Relaxed structures: Fm-3m NaBr(100) on I-42d ZnSnSb2(100)

9 cells of NaBr(100) on 2 of ZnSnSb2(100), with [01-1] along [010]; the film is strained by +1.0% and +0.6% in the plane and −0.1% along its normal. The learned potential PET-MAD placed the film on the substrate, for up to three pairs of terminations. DFT then relaxed up to 6 Å on each side of the interface, with the rest of the substrate held and the rest of the film rigid, and the same atoms of each slab alone.

The interface (63 Br, 63 Na, 56 Sb, 28 Sn and 28 Zn atoms), relaxed in r2SCAN+rVV10:
238
Lattice="12.5743 0 0 0 12.6159 0 0 0 56" pbc="T T F"
Sb 1.197 2.341 6.52
Sb 7.485 2.341 6.52
Sb 5.503 4.49 6.562
Sb 11.79 4.49 6.562
Sn 3.279 3.416 8.196
Sn 9.566 3.416 8.196
Sn 0.525 6.521 8.265
Sn 6.812 6.521 8.265
Zn 0.417 0.639 8.352
Zn 6.704 0.639 8.352
Zn 2.335 8.564 8.646
Zn 8.622 8.564 8.646
Sb 1.504 11.023 9.435
Sb 7.791 11.023 9.435
Sb 4.619 7.722 9.688
Sb 10.906 7.722 9.688
Sb 4.748 1.572 9.77
Sb 11.035 1.572 9.77
Sb 1.657 4.729 10.106
Sb 7.944 4.729 10.106
Zn 6.251 3.111 11.308
Zn 12.538 3.111 11.308
Sn 6.218 9.465 11.263
Sn 12.505 9.465 11.263
Sn 3.087 12.535 11.305
Sn 9.374 12.535 11.305
Zn 3.195 6.328 11.393
Zn 9.482 6.328 11.393
Sb 4.715 4.731 12.724
Sb 11.002 4.731 12.724
Sb 1.404 1.577 12.892
Sb 7.691 1.577 12.892
Sb 1.74 7.885 12.892
Sb 8.027 7.885 12.892
Sb 4.715 11.039 13.061
Sb 11.002 11.039 13.061
Zn 0 0 14.464
Zn 6.287 0 14.464
Sn 3.144 3.154 14.464
Sn 9.431 3.154 14.464
Sn 0 6.308 14.464
Sn 6.287 6.308 14.464
Zn 3.144 9.462 14.464
Zn 9.431 9.462 14.464
Sb 1.572 11.039 15.868
Sb 7.859 11.039 15.868
Sb 4.884 1.577 16.036
Sb 11.171 1.577 16.036
Sb 4.547 7.885 16.036
Sb 10.834 7.885 16.036
Sb 1.572 4.731 16.204
Sb 7.859 4.731 16.204
Sn 3.144 0 17.608
Sn 9.431 0 17.608
Zn 0 3.154 17.608
Zn 6.287 3.154 17.608
Zn 3.144 6.308 17.608
Zn 9.431 6.308 17.608
Sn 0 9.462 17.608
Sn 6.287 9.462 17.608
Sb 4.715 4.731 19.011
Sb 11.002 4.731 19.011
Sb 1.404 1.577 19.18
Sb 7.691 1.577 19.18
Sb 1.74 7.885 19.18
Sb 8.027 7.885 19.18
Sb 4.715 11.039 19.348
Sb 11.002 11.039 19.348
Zn 0 0 20.751
Zn 6.287 0 20.751
Sn 3.144 3.154 20.751
Sn 9.431 3.154 20.751
Sn 0 6.308 20.751
Sn 6.287 6.308 20.751
Zn 3.144 9.462 20.751
Zn 9.431 9.462 20.751
Sb 1.572 11.039 22.155
Sb 7.859 11.039 22.155
Sb 4.884 1.577 22.323
Sb 11.171 1.577 22.323
Sb 4.547 7.885 22.323
Sb 10.834 7.885 22.323
Sb 1.572 4.731 22.491
Sb 7.859 4.731 22.491
Zn 9.364 6.345 23.818
Zn 3.059 6.354 23.822
Zn 0.035 3.112 23.913
Zn 6.305 3.127 23.904
Sn 0.073 9.465 23.941
Sn 6.36 9.47 23.935
Sn 3.204 12.526 23.909
Sn 9.5 12.518 23.901
Sb 4.609 4.747 25.102
Sb 10.936 4.764 25.103
Sb 1.536 1.557 25.449
Sb 7.826 1.565 25.406
Sb 7.952 7.738 25.526
Sb 1.662 7.741 25.55
Sb 4.775 10.997 25.783
Sb 11.058 10.989 25.788
Zn 3.927 8.572 26.602
Zn 10.211 8.559 26.605
Zn 5.887 0.59 26.79
Zn 12.136 0.599 26.81
Sn 5.75 6.56 26.919
Sn 2.999 3.406 27.013
Sn 9.279 3.423 26.956
Sn 12.055 6.54 26.973
Sb 5.146 2.312 28.594
Sb 11.333 2.3 28.618
Sb 0.747 4.462 28.633
Sb 7.04 4.525 28.569
Br 3.674 7.827 31.609
Br 7.851 7.808 31.648
Br 12.022 7.821 31.626
Br 7.861 12.027 31.614
Br 3.639 12.029 31.676
Br 12.076 12.013 31.681
Na 5.727 1.515 31.818
Na 10.001 1.5 31.815
Br 3.621 3.676 31.832
Na 1.554 5.741 31.826
Na 5.786 5.694 31.83
Na 1.572 9.912 31.804
Na 5.76 9.936 31.786
Na 9.943 9.934 31.8
Na 1.566 1.541 31.885
Br 7.906 3.539 31.922
Na 9.926 5.71 31.883
Br 12.035 3.662 32.016
Na 7.847 12.036 34.649
Br 5.74 1.498 34.733
Na 3.652 3.633 34.728
Br 5.76 5.736 34.731
Br 1.567 5.763 34.749
Na 3.666 7.824 34.657
Na 7.845 7.829 34.672
Na 12.035 7.824 34.666
Br 1.564 9.916 34.706
Br 5.755 9.928 34.694
Br 9.942 9.925 34.7
Na 3.654 12.024 34.676
Na 12.048 12.022 34.68
Br 1.569 1.5 34.762
Br 9.954 1.476 34.752
Na 7.858 3.598 34.769
Na 12.037 3.626 34.814
Br 9.932 5.753 34.767
Na 1.561 1.517 37.666
Na 5.753 1.517 37.666
Na 9.944 1.517 37.666
Br 3.657 3.619 37.666
Br 7.848 3.619 37.666
Br 12.04 3.619 37.666
Na 1.561 5.722 37.666
Na 5.753 5.722 37.666
Na 9.944 5.722 37.666
Br 3.657 7.825 37.666
Br 7.848 7.825 37.666
Br 12.04 7.825 37.666
Na 1.561 9.928 37.666
Na 5.753 9.928 37.666
Na 9.944 9.928 37.666
Br 3.657 12.03 37.666
Br 7.848 12.03 37.666
Br 12.04 12.03 37.666
Br 1.561 1.517 40.609
Br 5.753 1.517 40.609
Br 9.944 1.517 40.609
Na 3.657 3.619 40.609
Na 7.848 3.619 40.609
Na 12.04 3.619 40.609
Br 1.561 5.722 40.609
Br 5.753 5.722 40.609
Br 9.944 5.722 40.609
Na 3.657 7.825 40.609
Na 7.848 7.825 40.609
Na 12.04 7.825 40.609
Br 1.561 9.928 40.609
Br 5.753 9.928 40.609
Br 9.944 9.928 40.609
Na 3.657 12.03 40.609
Na 7.848 12.03 40.609
Na 12.04 12.03 40.609
Na 1.561 1.517 43.552
Na 5.753 1.517 43.552
Na 9.944 1.517 43.552
Br 3.657 3.619 43.552
Br 7.848 3.619 43.552
Br 12.04 3.619 43.552
Na 1.561 5.722 43.552
Na 5.753 5.722 43.552
Na 9.944 5.722 43.552
Br 3.657 7.825 43.552
Br 7.848 7.825 43.552
Br 12.04 7.825 43.552
Na 1.561 9.928 43.552
Na 5.753 9.928 43.552
Na 9.944 9.928 43.552
Br 3.657 12.03 43.552
Br 7.848 12.03 43.552
Br 12.04 12.03 43.552
Br 1.56 1.514 46.478
Br 5.752 1.514 46.478
Br 9.943 1.514 46.478
Na 3.666 3.622 46.515
Na 7.857 3.622 46.515
Na 12.049 3.622 46.515
Br 1.56 5.719 46.478
Br 5.752 5.719 46.478
Br 9.943 5.719 46.478
Na 3.666 7.828 46.515
Na 7.857 7.828 46.515
Na 12.049 7.828 46.515
Br 1.56 9.924 46.478
Br 5.752 9.924 46.478
Br 9.943 9.924 46.478
Na 3.666 12.033 46.515
Na 7.857 12.033 46.515
Na 12.049 12.033 46.515
Na 1.564 1.514 49.37
Na 5.756 1.514 49.37
Na 9.947 1.514 49.37
Na 1.564 5.719 49.37
Na 5.756 5.719 49.37
Na 9.947 5.719 49.37
Na 1.564 9.924 49.37
Na 5.756 9.924 49.37
Na 9.947 9.924 49.37
Br 3.658 3.614 49.496
Br 7.85 3.614 49.496
Br 12.041 3.614 49.496
Br 3.658 7.819 49.496
Br 7.85 7.819 49.496
Br 12.041 7.819 49.496
Br 3.658 12.025 49.496
Br 7.85 12.025 49.496
Br 12.041 12.025 49.496

The strained slab of Fm-3m NaBr(100) alone (63 Br and 63 Na atoms), relaxed in r2SCAN+rVV10:
126
Lattice="12.5743 0 0 0 12.6159 0 0 0 32" pbc="T T F"
Br 3.654 3.616 7.12
Br 7.843 3.613 7.122
Br 12.034 3.614 7.122
Br 3.652 7.821 7.117
Br 7.843 7.818 7.12
Br 12.034 7.821 7.118
Br 3.654 12.026 7.114
Br 7.844 12.023 7.115
Br 12.035 12.026 7.119
Na 1.557 1.513 7.245
Na 5.749 1.509 7.242
Na 9.94 1.511 7.245
Na 1.565 5.72 7.248
Na 5.748 5.714 7.247
Na 9.942 5.717 7.246
Na 1.559 9.925 7.241
Na 5.75 9.922 7.246
Na 9.942 9.92 7.247
Br 1.55 1.514 10.132
Br 5.741 1.507 10.13
Br 9.938 1.514 10.133
Na 3.651 3.615 10.09
Na 7.84 3.616 10.09
Na 12.032 3.619 10.093
Br 1.554 5.721 10.132
Br 5.745 5.72 10.133
Br 9.936 5.723 10.133
Na 3.65 7.824 10.092
Na 7.842 7.824 10.09
Na 12.039 7.825 10.087
Br 1.558 9.928 10.125
Br 5.745 9.926 10.132
Br 9.938 9.927 10.13
Na 3.655 12.039 10.089
Na 7.842 12.026 10.088
Na 12.036 12.029 10.087
Na 1.554 1.519 13.057
Na 5.746 1.519 13.057
Na 9.937 1.519 13.057
Br 3.65 3.621 13.057
Br 7.841 3.621 13.057
Br 12.033 3.621 13.057
Na 1.554 5.724 13.057
Na 5.746 5.724 13.057
Na 9.937 5.724 13.057
Br 3.65 7.827 13.057
Br 7.841 7.827 13.057
Br 12.033 7.827 13.057
Na 1.554 9.929 13.057
Na 5.746 9.929 13.057
Na 9.937 9.929 13.057
Br 3.65 12.032 13.057
Br 7.841 12.032 13.057
Br 12.033 12.032 13.057
Br 1.554 1.519 15.999
Br 5.746 1.519 15.999
Br 9.937 1.519 15.999
Na 3.65 3.621 15.999
Na 7.841 3.621 15.999
Na 12.033 3.621 15.999
Br 1.554 5.724 15.999
Br 5.746 5.724 15.999
Br 9.937 5.724 15.999
Na 3.65 7.827 15.999
Na 7.841 7.827 15.999
Na 12.033 7.827 15.999
Br 1.554 9.929 15.999
Br 5.746 9.929 15.999
Br 9.937 9.929 15.999
Na 3.65 12.032 15.999
Na 7.841 12.032 15.999
Na 12.033 12.032 15.999
Na 1.554 1.519 18.942
Na 5.746 1.519 18.942
Na 9.937 1.519 18.942
Br 3.65 3.621 18.942
Br 7.841 3.621 18.942
Br 12.033 3.621 18.942
Na 1.554 5.724 18.942
Na 5.746 5.724 18.942
Na 9.937 5.724 18.942
Br 3.65 7.827 18.942
Br 7.841 7.827 18.942
Br 12.033 7.827 18.942
Na 1.554 9.929 18.942
Na 5.746 9.929 18.942
Na 9.937 9.929 18.942
Br 3.65 12.032 18.942
Br 7.841 12.032 18.942
Br 12.033 12.032 18.942
Br 1.553 1.515 21.869
Br 5.745 1.515 21.869
Br 9.936 1.515 21.869
Na 3.659 3.624 21.905
Na 7.85 3.624 21.905
Na 12.042 3.624 21.905
Br 1.553 5.721 21.869
Br 5.745 5.721 21.869
Br 9.936 5.721 21.869
Na 3.659 7.829 21.905
Na 7.85 7.829 21.905
Na 12.042 7.829 21.905
Br 1.553 9.926 21.869
Br 5.745 9.926 21.869
Br 9.936 9.926 21.869
Na 3.659 12.035 21.905
Na 7.85 12.035 21.905
Na 12.042 12.035 21.905
Na 1.557 1.516 24.761
Na 5.748 1.516 24.761
Na 9.94 1.516 24.761
Na 1.557 5.721 24.761
Na 5.748 5.721 24.761
Na 9.94 5.721 24.761
Na 1.557 9.926 24.761
Na 5.748 9.926 24.761
Na 9.94 9.926 24.761
Br 3.651 3.616 24.886
Br 7.843 3.616 24.886
Br 12.034 3.616 24.886
Br 3.651 7.821 24.886
Br 7.843 7.821 24.886
Br 12.034 7.821 24.886
Br 3.651 12.027 24.886
Br 7.843 12.027 24.886
Br 12.034 12.027 24.886
